Relaxed structures from a DFT study of an N dangling bond (backed by two Si) near the interface of Si3N4 on Si(001)

They can include metastable forms and reference structures, such as a clean host or a free molecule. Learned potentials proposed many of the starting structures, and made any amorphous part.

A reaction's end (H19N72Si163, charge +1), relaxed in r2SCAN:
254
Lattice="11.5491 0 0 0 11.5491 0 0.5542 0.4135 28.1478" pbc="T T T"
H 8.003 1.796 0.03
N 11.424 5.127 0.016
Si 6.57 8.93 0.028
N 6.922 3.443 0.055
N 6.576 10.63 0.123
H 0.206 6.052 0.261
N 4.055 3.928 0.439
N 4.152 0.207 0.561
Si 9.794 0.414 0.793
Si 9.943 4.655 0.869
Si 9.725 8.477 0.957
Si 2.502 3.479 1.126
Si 5.699 3.769 1.136
Si 2.545 11.515 1.23
Si 2.819 7.723 1.308
Si 5.629 11.382 1.408
Si 5.216 7.814 1.532
Si 10.294 2.434 1.979
Si 2.131 5.668 2.335
Si 9.773 6.396 2.375
Si 5.898 1.91 2.544
Si 5.869 5.778 2.483
Si 9.628 10.204 2.491
Si 2.161 9.631 2.562
Si 2.289 1.814 2.684
H 8.913 2.286 2.882
Si 5.695 9.655 2.921
Si 0.188 6.065 3.691
Si 7.847 6.062 3.745
Si 0.25 2.154 3.796
Si 0.103 9.881 3.763
Si 3.966 5.775 3.88
Si 7.798 9.847 3.943
Si 7.683 2.146 3.996
Si 4.115 1.925 4.089
Si 3.825 9.726 4.219
Si 0.166 4.126 5.104
Si 0.157 7.925 5.143
Si 0.147 0.216 5.189
Si 7.892 4.154 5.182
Si 7.846 7.883 5.237
Si 7.845 0.193 5.32
Si 4.023 3.939 5.304
Si 3.933 7.694 5.319
Si 3.975 0.105 5.504
Si 9.823 4.059 6.531
Si 9.806 0.181 6.623
Si 2.041 4.035 6.569
Si 5.97 4.046 6.602
Si 5.915 7.84 6.596
Si 2.008 7.851 6.617
Si 9.799 7.862 6.553
Si 1.986 0.201 6.699
Si 5.951 0.165 6.744
Si 9.797 2.155 7.931
Si 9.8 5.957 7.943
Si 5.955 2.149 8.003
Si 2.02 2.157 7.989
Si 2.034 5.937 7.963
Si 5.945 5.951 7.982
Si 5.945 9.731 8.007
Si 2.045 9.765 7.984
Si 9.796 9.763 7.963
Si 3.983 2.159 9.308
Si 7.894 2.153 9.328
Si 11.697 5.937 9.346
Si 3.982 5.965 9.298
Si 7.874 5.953 9.319
Si 7.872 9.739 9.35
Si 3.99 9.77 9.324
Si 11.674 2.154 9.359
Si 11.701 9.743 9.366
Si 4 0.186 10.602
Si 7.878 0.184 10.608
Si 11.702 0.177 10.631
Si 3.981 4.077 10.688
Si 7.867 4.072 10.721
Si 11.701 4.066 10.749
Si 3.991 7.847 10.716
Si 7.861 7.82 10.749
Si 11.712 7.818 10.758
Si 5.936 0.226 11.924
Si 2.088 0.207 11.962
Si 5.9 4.09 12.045
Si 9.785 11.674 11.97
Si 2.096 4.085 12.104
Si 9.784 4.076 12.097
Si 2.1 7.833 12.136
Si 5.904 7.831 12.104
Si 9.783 7.785 12.117
Si 5.87 2.13 13.312
Si 9.795 2.061 13.267
Si 2.059 9.86 13.336
Si 5.965 9.874 13.277
Si 2.134 2.106 13.355
Si 9.785 9.762 13.357
Si 2.127 5.934 13.61
Si 5.869 5.917 13.562
Si 9.791 5.921 13.599
Si 7.843 2.022 14.525
Si 11.716 2.025 14.592
Si 4.035 10.026 14.57
Si 7.852 9.741 14.676
Si 11.694 9.783 14.718
Si 4.016 2.197 14.788
Si 7.799 5.849 14.92
Si 11.75 5.929 14.992
Si 4.016 5.93 15.117
Si 7.842 11.722 15.919
Si 4.114 8.226 15.97
Si 11.631 11.729 16.021
Si 4.006 0.284 16.122
Si 7.864 3.745 16.069
Si 11.714 3.794 16.092
Si 7.763 7.87 16.144
Si 11.83 7.983 16.248
Si 3.992 3.81 16.569
H 9.601 9.794 17.128
Si 9.672 0.684 17.282
Si 9.794 3.157 17.274
Si 9.731 8.305 17.306
Si 2.352 8.685 17.392
Si 6.022 11.704 17.383
Si 1.986 11.792 17.394
Si 5.902 8.536 17.461
Si 6.171 3.222 17.632
Si 1.808 3.314 17.724
N 6.067 10.137 18.179
N 2.105 10.252 18.253
N 6.279 1.555 18.444
N 1.626 1.646 18.474
N 2.766 7.439 18.543
N 5.656 7.378 18.732
H 6.378 6.663 18.784
N 9.81 4.005 18.86
N 6.654 4.342 18.93
N 1.341 4.534 18.928
H 11.577 7.181 18.901
H 6.803 10.101 18.897
N 4.022 5.104 19.424
Si 4.179 6.838 19.395
N 11.125 9.897 19.436
Si 9.922 11.163 19.399
Si 1.351 7.335 19.535
Si 9.817 8.721 19.61
Si 8.232 4.075 19.654
Si 11.336 4.256 19.745
Si 1.239 10.153 19.784
Si 0.782 1.373 20.04
N 8.744 10.086 20.124
N 10.669 0.877 20.222
Si 6.425 1.691 20.201
Si 5.376 4.308 20.173
Si 2.475 4.898 20.252
H 10.048 1.662 20.388
N 1.628 8.737 20.545
N 7.834 2.625 20.596
N 0.511 2.932 20.646
N 5.114 2.71 20.686
N 1.75 6.337 20.813
N 1.59 11.54 20.8
H 4.007 10.245 20.858
N 9.301 7.77 20.987
H 6.131 8.654 21.043
N 8.399 5.056 21.07
N 4.163 7.181 21.171
N 10.958 5.073 21.258
N 6.003 0.567 21.494
Si 2.586 7.732 21.517
H 6.525 5.8 21.586
Si 8.351 9.222 21.596
N 5.79 5.107 21.651
Si 9.601 6.154 21.668
N 6.625 9.217 21.735
N 3.099 4.379 21.8
N 3.994 10.399 21.868
Si 11.254 3.492 22.03
Si 8.304 3.594 21.974
Si 4.891 1.801 22.137
Si 4.294 5.711 22.193
Si 2.66 11.478 22.21
N 3.178 1.579 22.348
Si 5.706 10.576 22.272
N 9.789 2.781 22.368
H 11.603 8.771 22.467
Si 2.511 3.111 22.817
H 11.028 11.587 22.787
N 11.318 7.987 23.043
N 2.422 8.087 23.103
N 0.826 3.042 23.204
N 8.967 9.547 23.236
N 9.303 6.419 23.406
N 7.99 3.812 23.686
N 5.442 2.035 23.803
Si 9.826 8.086 23.816
N 2.112 10.846 23.795
N 10.902 11.534 23.799
N 8.23 0.947 23.858
Si 9.107 2.425 23.888
N 4.226 5.955 23.898
Si 1.116 7.434 23.916
N 6.059 10.827 23.987
N 1.37 5.792 24.068
H 4.448 7.927 24.223
Si 9.242 11.089 24.166
Si 2.681 9.252 24.303
Si 6.589 0.886 24.417
N 3.086 3.531 24.359
H 0.602 5.274 24.481
Si 8.39 5.331 24.456
Si 2.838 5.207 24.719
N 4.312 8.823 24.683
Si 11.987 2.751 24.826
Si 0.815 11.547 24.75
N 7.047 6.319 24.852
Si 5.505 5.649 24.994
N 10.28 2.517 25.061
Si 4.473 2.807 25.051
N 1.423 8.427 25.319
Si 5.563 9.776 25.268
N 1.29 1.492 25.53
N 10.109 8.403 25.545
N 5.259 4.144 25.766
N 11.95 4.099 25.883
N 8.846 10.855 25.873
N 9.097 4.888 25.99
N 11.906 10.707 26.119
N 6.571 1.002 26.173
Si 10.305 3.753 26.214
Si 11.677 9.027 26.24
N 3.923 1.753 26.315
N 7.001 8.852 26.272
Si 8.835 9.226 26.345
Si 6.788 7.078 26.419
N 2.838 5.336 26.462
N 4.753 10.584 26.507
N 5.211 6.524 26.554
Si 2.299 1.738 26.93
Si 5.023 0.641 26.985
Si 4.467 5.063 27.049
H 4.045 10.034 26.976
Si 7.961 11.906 26.992
Si 1.429 4.609 27.125
H 10.291 3.265 27.59
Si 8.517 5.029 27.666
N 7.816 6.592 27.655
Si 12.026 11.057 27.782
N 9.031 1.325 27.902
N 2.03 3.205 27.941
H 8.458 7.294 28.004
H 2.985 8.319 28.028
N 11.617 9.261 28.019
N 2.028 11.899 27.992
N 8.86 9.011 28.056

A reaction's end (H19N72Si163, charge +1), relaxed in r2SCAN under constraints:
254
Lattice="11.5491 0 0 0 11.5491 0 0.5542 0.4135 28.1478" pbc="T T T"
Si 6.587 8.982 0.023
N 11.38 4.973 0.121
N 6.608 10.681 0.129
H 11.535 5.972 0.199
N 3.976 3.944 0.488
N 4.196 0.255 0.579
H 8.013 2.016 0.718
Si 9.837 0.356 0.811
Si 9.733 8.457 0.932
Si 9.883 4.48 0.966
Si 2.441 3.444 1.146
Si 5.619 3.83 1.134
Si 2.589 11.529 1.228
H 8.01 2.475 1.336
Si 2.828 7.734 1.32
Si 5.688 11.456 1.406
Si 5.234 7.862 1.537
Si 9.954 2.329 2.272
Si 2.108 5.68 2.345
Si 9.733 6.369 2.355
Si 5.855 5.826 2.516
Si 9.656 10.14 2.52
Si 6.041 1.964 2.579
Si 2.182 9.641 2.578
Si 2.272 1.802 2.724
Si 5.73 9.702 2.928
Si 0.159 6.038 3.681
Si 0.216 2.124 3.81
Si 8.041 2.158 3.815
Si 7.854 6.042 3.766
Si 0.119 9.872 3.78
Si 3.951 5.792 3.894
Si 4.175 1.957 4.038
Si 7.824 9.855 3.967
Si 3.853 9.757 4.22
Si 0.175 4.105 5.117
Si 0.155 7.913 5.147
Si 0.168 0.215 5.219
Si 7.924 4.095 5.16
Si 7.847 7.881 5.25
Si 7.894 0.258 5.277
Si 4.041 3.942 5.306
Si 3.948 7.713 5.327
Si 4.012 0.142 5.492
Si 9.833 4.066 6.535
Si 9.816 0.175 6.627
Si 2.06 4.033 6.568
Si 6.009 4.043 6.578
Si 5.927 7.841 6.607
Si 2.014 7.85 6.615
Si 9.802 7.861 6.559
Si 2.02 0.206 6.695
Si 6.004 0.184 6.705
Si 9.811 2.154 7.931
Si 2.035 2.157 7.992
Si 5.97 2.151 7.99
Si 2.051 5.936 7.963
Si 5.954 5.936 7.976
Si 9.81 5.956 7.951
Si 2.067 9.772 7.979
Si 5.963 9.754 7.989
Si 9.804 9.768 7.968
Si 4.003 2.157 9.3
Si 7.905 2.154 9.323
Si 11.71 5.942 9.345
Si 3.999 5.964 9.296
Si 7.883 5.954 9.319
Si 7.88 9.739 9.349
Si 4.012 9.768 9.315
Si 11.685 2.154 9.357
Si 11.714 9.747 9.359
Si 4.01 0.185 10.594
Si 7.884 0.186 10.606
Si 11.713 0.18 10.629
Si 3.99 4.072 10.683
Si 7.872 4.068 10.719
Si 11.713 4.066 10.744
Si 4.005 7.848 10.709
Si 7.865 7.822 10.747
Si 11.728 7.825 10.754
Si 5.941 0.223 11.923
Si 2.1 0.205 11.959
Si 5.907 4.09 12.044
Si 9.793 11.673 11.968
Si 2.106 4.084 12.1
Si 9.792 4.076 12.091
Si 2.115 7.834 12.132
Si 5.911 7.829 12.104
Si 9.793 7.788 12.111
Si 2.14 2.106 13.349
Si 5.873 2.128 13.309
Si 9.8 2.063 13.264
Si 2.068 9.86 13.333
Si 5.97 9.87 13.275
Si 9.791 9.763 13.354
Si 2.136 5.933 13.604
Si 5.874 5.915 13.561
Si 9.798 5.921 13.592
Si 7.844 2.023 14.526
Si 11.725 2.026 14.592
Si 4.042 10.024 14.575
Si 7.855 9.74 14.675
Si 11.704 9.78 14.716
Si 4.019 2.199 14.791
Si 7.805 5.848 14.919
Si 11.76 5.925 14.987
Si 4.021 5.927 15.119
Si 7.848 11.721 15.917
Si 4.119 8.221 15.973
Si 11.634 11.729 16.017
Si 4.01 0.284 16.122
Si 7.865 3.745 16.073
Si 11.716 3.794 16.094
Si 7.769 7.869 16.142
Si 11.838 7.98 16.242
Si 3.993 3.81 16.573
H 9.611 9.792 17.114
Si 9.679 0.683 17.284
Si 9.796 3.157 17.279
Si 9.74 8.305 17.301
Si 2.359 8.683 17.398
Si 6.026 11.704 17.389
Si 1.988 11.791 17.401
Si 5.906 8.531 17.466
Si 6.171 3.221 17.642
Si 1.807 3.312 17.733
N 6.073 10.135 18.175
N 2.104 10.25 18.254
N 6.28 1.554 18.448
N 1.623 1.643 18.477
N 2.77 7.437 18.546
N 5.656 7.376 18.735
H 6.386 6.671 18.808
N 9.809 3.999 18.864
N 6.651 4.339 18.937
N 1.34 4.53 18.935
H 11.585 7.185 18.9
H 6.788 10.098 18.912
N 4.021 5.1 19.431
Si 4.181 6.833 19.407
N 11.129 9.895 19.436
Si 9.923 11.158 19.402
Si 1.355 7.334 19.543
Si 9.82 8.716 19.604
Si 8.229 4.069 19.663
Si 11.335 4.251 19.754
Si 1.241 10.152 19.794
Si 0.781 1.37 20.053
N 8.741 10.077 20.106
N 10.667 0.875 20.221
Si 6.42 1.688 20.213
Si 5.373 4.305 20.187
Si 2.475 4.894 20.265
H 10.045 1.655 20.412
N 1.635 8.736 20.548
N 7.83 2.621 20.603
N 5.108 2.707 20.691
N 0.511 2.93 20.655
N 1.752 6.335 20.818
N 1.59 11.538 20.806
H 4.003 10.255 20.868
N 9.294 7.758 20.967
N 8.395 5.051 21.074
H 6.111 8.643 21.058
N 4.165 7.176 21.18
N 10.956 5.072 21.26
N 5.993 0.562 21.495
Si 2.589 7.731 21.526
H 6.522 5.794 21.607
Si 8.345 9.21 21.582
N 5.784 5.104 21.665
Si 9.597 6.151 21.67
N 6.62 9.218 21.728
N 3.095 4.376 21.813
N 3.99 10.396 21.88
Si 11.253 3.493 22.042
Si 8.3 3.593 21.985
Si 4.888 1.798 22.148
Si 4.289 5.707 22.218
Si 2.657 11.476 22.23
Si 5.703 10.574 22.285
N 3.173 1.577 22.358
N 9.787 2.785 22.371
H 11.608 8.756 22.466
Si 2.503 3.108 22.834
H 11.061 11.556 22.793
N 11.319 7.964 23.03
N 2.424 8.077 23.113
N 0.818 3.04 23.218
N 8.98 9.537 23.199
N 9.287 6.42 23.403
N 7.99 3.814 23.696
N 8.229 0.947 23.818
N 5.449 2.039 23.805
Si 9.828 8.081 23.807
N 2.103 10.839 23.807
N 10.905 11.521 23.8
Si 9.104 2.42 23.891
N 4.215 5.955 23.921
Si 1.113 7.423 23.921
N 6.055 10.83 23.993
N 1.36 5.781 24.09
Si 9.233 11.081 24.13
H 4.44 7.93 24.273
Si 2.674 9.248 24.313
Si 6.603 0.887 24.425
N 3.079 3.524 24.373
H 0.592 5.271 24.515
Si 8.385 5.334 24.471
N 4.305 8.838 24.71
Si 11.974 2.737 24.842
Si 2.826 5.198 24.751
Si 0.803 11.535 24.774
N 7.036 6.315 24.876
Si 5.492 5.652 25.025
N 10.266 2.512 25.071
Si 4.473 2.803 25.055
N 1.412 8.425 25.316
Si 5.569 9.786 25.287
N 1.296 1.481 25.532
N 10.108 8.39 25.535
N 5.219 4.15 25.781
N 8.799 10.822 25.787
N 11.932 4.077 25.907
N 9.107 4.897 26.003
N 6.623 1.015 26.175
Si 10.283 3.729 26.248
Si 11.671 9.022 26.245
N 11.902 10.703 26.154
N 3.948 1.736 26.308
N 6.987 8.861 26.274
Si 8.827 9.229 26.313
Si 6.778 7.094 26.44
N 2.806 5.329 26.496
N 4.792 10.598 26.542
N 5.204 6.523 26.59
Si 2.327 1.706 26.922
Si 5.081 0.66 26.995
H 4.033 10.088 26.973
Si 8.06 11.927 26.985
Si 4.445 5.06 27.077
Si 1.41 4.555 27.158
H 10.227 3.27 27.648
Si 8.458 5.069 27.646
N 7.868 6.669 27.642
N 9.274 1.139 27.788
Si 12.08 11.022 27.831
N 2.04 3.155 27.938
H 8.54 7.368 27.927
N 7.181 4.086 27.988
H 2.994 8.339 28.041
N 8.878 9.062 28.034
N 11.648 9.202 28.023
N 2.099 11.858 27.976

A reaction's end (H19N72Si163, charge +1), relaxed in r2SCAN:
254
Lattice="11.5491 0 0 0 11.5491 0 0.5542 0.4135 28.1478" pbc="T T T"
H 7.273 2.557 0.02
Si 6.568 8.956 0.032
N 6.907 3.521 0.061
N 11.427 5.023 0.115
N 6.551 10.644 0.113
H 0.093 6.006 0.24
N 4.065 3.709 0.393
N 4.166 0.265 0.569
Si 9.712 0.458 0.796
Si 9.934 4.558 0.988
Si 9.721 8.474 0.967
Si 2.37 3.451 1.196
Si 2.553 11.521 1.233
Si 5.755 3.801 1.296
Si 2.818 7.75 1.306
Si 5.654 11.419 1.409
Si 5.206 7.857 1.53
Si 9.971 2.362 2.222
Si 2.157 5.692 2.337
Si 9.774 6.395 2.371
Si 5.871 5.848 2.519
Si 9.631 10.207 2.482
Si 6.015 1.893 2.619
Si 2.166 9.644 2.578
Si 2.25 1.78 2.736
Si 5.717 9.686 2.931
Si 0.188 6.038 3.691
Si 0.184 2.132 3.811
Si 8.058 2.151 3.751
Si 7.882 6.041 3.77
Si 0.098 9.88 3.766
Si 3.969 5.773 3.907
Si 7.828 9.845 3.953
Si 4.144 1.934 4.067
Si 3.842 9.736 4.222
Si 0.185 4.101 5.116
Si 7.93 4.075 5.126
Si 0.178 7.916 5.133
Si 0.16 0.207 5.21
Si 7.898 0.256 5.242
Si 7.85 7.881 5.239
Si 4.046 3.926 5.315
Si 3.95 7.708 5.33
Si 4.003 0.12 5.501
Si 9.829 4.059 6.524
Si 9.813 7.849 6.546
Si 9.809 0.168 6.618
Si 2.06 4.029 6.573
Si 6.022 4.03 6.57
Si 2.02 7.844 6.619
Si 5.934 7.835 6.606
Si 2.011 0.198 6.697
Si 6.012 0.183 6.692
Si 9.811 2.148 7.922
Si 9.813 5.948 7.942
Si 5.976 2.144 7.987
Si 2.037 2.15 7.993
Si 2.053 5.931 7.966
Si 5.967 5.93 7.967
Si 2.066 9.764 7.982
Si 5.971 9.752 7.98
Si 9.807 9.754 7.956
Si 7.909 2.148 9.322
Si 4.006 2.153 9.3
Si 7.887 5.946 9.317
Si 11.711 5.931 9.343
Si 4.007 5.955 9.291
Si 7.884 9.732 9.344
Si 4.018 9.77 9.311
Si 11.685 2.149 9.355
Si 11.715 9.739 9.358
Si 4.015 0.182 10.598
Si 7.892 0.179 10.604
Si 11.714 0.172 10.628
Si 3.997 4.068 10.685
Si 7.88 4.064 10.719
Si 11.714 4.059 10.747
Si 4.013 7.843 10.704
Si 7.87 7.816 10.746
Si 11.727 7.814 10.753
Si 5.949 0.22 11.923
Si 2.102 0.202 11.959
Si 5.913 4.084 12.046
Si 9.797 11.669 11.969
Si 2.11 4.079 12.101
Si 9.796 4.07 12.096
Si 2.118 7.829 12.127
Si 5.916 7.826 12.105
Si 9.795 7.782 12.112
Si 5.882 2.124 13.313
Si 9.805 2.057 13.268
Si 2.073 9.854 13.334
Si 5.975 9.869 13.279
Si 2.144 2.1 13.354
Si 9.795 9.757 13.357
Si 2.14 5.93 13.605
Si 5.88 5.911 13.563
Si 9.801 5.917 13.597
Si 7.853 2.018 14.528
Si 11.727 2.021 14.594
Si 4.045 10.021 14.575
Si 7.861 9.737 14.678
Si 11.707 9.778 14.717
Si 4.025 2.19 14.79
Si 7.81 5.846 14.921
Si 11.762 5.925 14.989
Si 4.025 5.925 15.118
Si 7.849 11.719 15.924
Si 4.121 8.22 15.976
Si 11.642 11.725 16.023
Si 4.014 0.28 16.128
Si 7.87 3.742 16.074
Si 11.721 3.791 16.095
Si 7.77 7.866 16.148
Si 11.84 7.978 16.249
Si 3.999 3.805 16.568
H 9.611 9.789 17.136
Si 9.682 0.68 17.284
Si 9.8 3.154 17.279
Si 9.739 8.299 17.307
Si 2.358 8.682 17.398
Si 6.029 11.7 17.388
Si 1.992 11.789 17.401
Si 5.909 8.532 17.467
Si 6.175 3.219 17.638
Si 1.813 3.311 17.729
N 6.076 10.133 18.185
N 2.11 10.249 18.263
N 1.63 1.643 18.483
N 6.285 1.552 18.453
N 2.773 7.439 18.555
N 5.663 7.379 18.746
H 6.385 6.664 18.799
N 9.813 4 18.87
N 6.658 4.338 18.941
N 1.345 4.53 18.938
H 11.584 7.182 18.909
H 6.815 10.097 18.899
N 4.027 5.105 19.44
Si 4.185 6.838 19.406
N 11.13 9.894 19.446
Si 9.927 11.16 19.402
Si 1.356 7.336 19.544
Si 9.822 8.717 19.612
Si 8.235 4.07 19.664
Si 11.339 4.253 19.753
Si 1.244 10.151 19.792
Si 0.784 1.371 20.047
N 8.746 10.081 20.123
N 10.671 0.874 20.23
Si 6.426 1.688 20.208
Si 5.381 4.305 20.182
Si 2.477 4.897 20.261
H 10.05 1.66 20.391
N 7.832 2.622 20.611
N 1.632 8.737 20.558
N 5.113 2.708 20.695
N 0.512 2.93 20.656
N 1.752 6.335 20.822
N 1.592 11.538 20.809
H 4.003 10.24 20.872
N 9.302 7.765 20.989
H 6.134 8.664 21.035
N 8.398 5.052 21.082
N 4.165 7.178 21.188
N 10.959 5.072 21.267
N 6 0.564 21.502
Si 2.586 7.728 21.529
H 6.526 5.796 21.599
Si 8.352 9.219 21.595
N 5.792 5.101 21.667
Si 9.601 6.153 21.675
N 6.626 9.216 21.738
N 3.098 4.379 21.815
N 3.994 10.395 21.883
Si 11.254 3.492 22.038
Si 8.303 3.593 21.988
Si 4.889 1.796 22.142
Si 4.295 5.708 22.203
Si 2.657 11.474 22.222
Si 5.707 10.573 22.281
N 3.177 1.576 22.362
N 9.789 2.785 22.382
H 11.596 8.752 22.458
Si 2.509 3.107 22.825
H 11.031 11.571 22.794
N 11.313 7.977 23.049
N 2.422 8.077 23.119
N 0.826 3.045 23.214
N 8.967 9.542 23.232
N 9.291 6.42 23.416
N 7.993 3.811 23.707
N 5.443 2.032 23.811
Si 9.821 8.088 23.823
N 2.107 10.839 23.806
N 10.898 11.526 23.805
N 8.227 0.945 23.853
Si 9.109 2.415 23.897
N 4.227 5.947 23.917
Si 1.108 7.436 23.929
N 6.056 10.823 23.998
N 1.357 5.792 24.088
H 4.452 7.936 24.214
Si 9.234 11.081 24.17
Si 2.676 9.248 24.315
Si 6.593 0.881 24.432
N 3.084 3.529 24.372
H 0.591 5.272 24.502
Si 8.4 5.327 24.471
Si 2.824 5.203 24.725
N 4.309 8.817 24.7
Si 11.987 2.741 24.832
Si 0.805 11.536 24.765
N 7.049 6.303 24.899
Si 4.469 2.794 25.05
Si 5.508 5.641 25.004
N 10.281 2.503 25.071
N 1.413 8.432 25.33
Si 5.562 9.773 25.279
N 1.304 1.486 25.527
N 10.103 8.396 25.552
N 5.244 4.138 25.787
N 11.947 4.083 25.898
N 8.816 10.841 25.853
N 9.118 4.883 26.009
N 11.893 10.716 26.143
N 6.58 1.012 26.181
Si 10.306 3.715 26.246
N 3.94 1.764 26.343
N 6.987 8.84 26.286
Si 11.669 9.037 26.257
Si 8.83 9.228 26.35
N 2.81 5.335 26.482
Si 6.782 7.077 26.453
N 4.744 10.582 26.514
N 5.202 6.516 26.598
Si 2.301 1.709 26.935
Si 5.048 0.628 26.992
Si 4.429 5.075 27.02
H 4.02 10.045 26.973
Si 8.007 11.943 27.022
Si 1.408 4.574 27.153
H 10.26 3.256 27.632
Si 8.612 5.092 27.678
N 7.798 6.58 27.701
Si 11.997 11.074 27.82
N 9.028 1.336 27.904
N 2.043 3.18 27.942
H 2.98 8.33 28.024
N 11.608 9.248 28.026
N 2.044 11.881 27.991
H 4.743 3.189 28.106
H 8.386 7.315 28.087
N 8.847 9.004 28.062
